Relaxed point defects in InGa3As4 (I-42m)

Each is one defect in a periodic cell, named by the atoms that it adds and removes. Nearby atoms may have rearranged, and its site needn't be the most stable one. Unless it was free, the lattice is the bulk crystal's, which may come from another functional.

One interstitial H atom (As24Ga18HIn6, charge +1), loosely relaxed in r2SCAN:
49
Lattice="2.8905 -8.6715 -5.7654 2.8905 8.6715 -5.7654 8.6715 -2.8905 5.7654" pbc="T T T"
Ga 5.657 2.908 -8.751
Ga 5.743 -2.906 -8.638
As 6.944 1.206 -7.461
As 7.117 -4.411 -7.253
As 4.382 -1.369 -7.266
As 10.128 -1.366 -7.253
As 4.387 4.385 -7.258
H 7.903 2.243 -6.848
Ga 5.743 -5.786 -5.763
In 8.632 -2.904 -5.754
Ga 5.755 5.776 -5.792
Ga 5.716 -0.031 -5.691
As 7.117 -7.155 -4.268
As 4.373 -4.412 -4.272
As 10.146 -4.413 -4.258
As 12.85 -1.402 -4.315
As 4.352 7.111 -4.306
As 7.13 -1.39 -4.247
As 10.206 1.323 -4.2
As 4.369 1.384 -4.248
As 7.075 4.456 -4.198
Ga 5.769 -8.746 -2.97
Ga 8.646 -5.806 -2.877
Ga 5.718 -2.885 -2.868
Ga 11.511 -2.898 -2.87
Ga 2.852 0.002 -2.872
Ga 8.614 -0.009 -2.842
Ga 5.74 2.869 -2.839
Ga 11.566 2.899 -2.839
Ga 8.645 5.816 -2.835
As 10.023 -7.297 -1.498
As 7.309 -4.224 -1.52
As 4.232 -1.507 -1.49
As 10.027 -1.504 -1.487
As 1.485 1.516 -1.497
As 7.268 1.518 -1.473
As 10.005 4.254 -1.491
Ga 8.631 -8.661 -0.032
In 11.533 -5.773 0.001
Ga 8.67 -2.856 0.02
In 5.751 -0.002 0.015
In 11.528 0.009 0.019
Ga 8.64 2.892 0.027
In 11.527 5.778 -0.017
In 6.056 -5.478 0.357
As 10.019 -4.264 1.503
As 7.265 -1.515 1.509
As 10.009 1.514 1.509
Ga 8.643 -0.005 2.89

One interstitial H atom (As24Ga18HIn6, charge -1), loosely relaxed in r2SCAN:
49
Lattice="2.8905 -8.6715 -5.7654 2.8905 8.6715 -5.7654 8.6715 -2.8905 5.7654" pbc="T T T"
Ga 5.852 -2.906 -8.656
As 7.198 -4.445 -7.267
As 4.445 -1.413 -7.272
As 10.218 -1.404 -7.276
As 7.178 1.35 -7.27
As 4.451 4.394 -7.286
Ga 5.761 -5.861 -5.831
In 2.927 -2.918 -5.753
In 8.719 -2.938 -5.768
Ga 5.817 -0.036 -5.767
In 2.962 2.845 -5.786
Ga 11.573 -0.041 -5.737
As 7.138 -7.168 -4.283
As 4.455 -4.444 -4.294
As 10.233 -4.446 -4.267
As 7.192 -1.415 -4.28
As 12.976 -1.415 -4.279
As 4.44 1.321 -4.27
As 10.206 1.345 -4.267
As 7.166 4.378 -4.283
As 4.444 7.146 -4.297
Ga 5.805 -8.693 -2.894
Ga 2.923 -5.796 -2.907
Ga 8.663 -5.803 -2.897
Ga 5.768 -2.888 -2.883
Ga 11.598 -2.921 -2.888
Ga 8.693 -0.028 -2.89
Ga 5.809 2.856 -2.904
Ga 8.69 5.725 -2.888
Ga 2.855 0.035 -2.833
As 1.43 1.629 -1.64
As 7.291 -4.267 -1.528
As 4.286 -1.483 -1.509
As 10.079 -1.547 -1.504
As 7.351 1.504 -1.531
As 10.086 4.255 -1.502
As 9.986 -7.263 -1.425
In 0.092 0.036 -0.075
In 5.81 -5.799 -0.011
Ga 8.703 -2.954 -0.022
Ga 2.941 -2.888 -0.023
In 5.853 0.023 0.036
Ga 8.736 2.861 -0.001
As 7.282 -1.643 1.444
As 10.171 1.525 1.445
As 10.088 -4.284 1.49
H 7.298 1.225 1.47
Ga 8.263 0.364 2.468
Ga 8.695 -5.792 2.871

One interstitial H atom (As24Ga18HIn6, atomic moments summing to 0.5 μB), loosely relaxed in r2SCAN:
49
Lattice="2.8905 -8.6715 -5.7654 2.8905 8.6715 -5.7654 8.6715 -2.8905 5.7654" pbc="T T T"
Ga 8.648 -0.066 -8.732
Ga 5.681 2.906 -8.726
Ga 5.75 -2.887 -8.644
As 6.788 1.044 -7.599
As 7.122 -4.403 -7.259
As 4.328 -1.412 -7.264
As 10.13 -1.34 -7.254
As 4.419 4.396 -7.25
H 7.789 2.023 -6.665
Ga 5.749 -5.771 -5.758
In 8.633 -2.883 -5.762
In 14.425 -2.883 -5.751
Ga 11.493 0.032 -5.78
Ga 5.682 -0.06 -5.732
As 7.121 -7.139 -4.259
As 4.388 -4.4 -4.255
As 10.153 -4.399 -4.265
As 7.134 -1.359 -4.254
As 12.848 -1.367 -4.324
As 4.389 1.384 -4.251
As 4.379 7.098 -4.326
As 10.227 1.385 -4.193
As 7.136 4.464 -4.201
Ga 8.644 -5.771 -2.867
Ga 5.76 -2.874 -2.859
Ga 11.527 -2.877 -2.878
Ga 2.869 0.019 -2.86
Ga 8.652 0.022 -2.862
Ga 5.765 2.899 -2.86
Ga 11.58 2.916 -2.818
Ga 8.653 5.827 -2.825
As 10.003 -7.298 -1.497
As 7.315 -4.215 -1.487
As 4.25 -1.502 -1.487
As 10.039 -1.49 -1.488
As 1.484 1.526 -1.488
As 7.278 1.529 -1.486
As 10.023 4.275 -1.479
In 11.505 -5.797 0.018
Ga 2.903 -2.914 -0.01
Ga 8.673 -2.851 0.023
In 5.76 0.018 0.017
In 11.552 0.015 0.011
Ga 8.648 2.904 0.02
In 5.928 -5.616 0.197
As 10.025 -4.246 1.519
As 7.274 -1.504 1.515
As 10.019 1.519 1.502
Ga 8.646 0.013 2.896
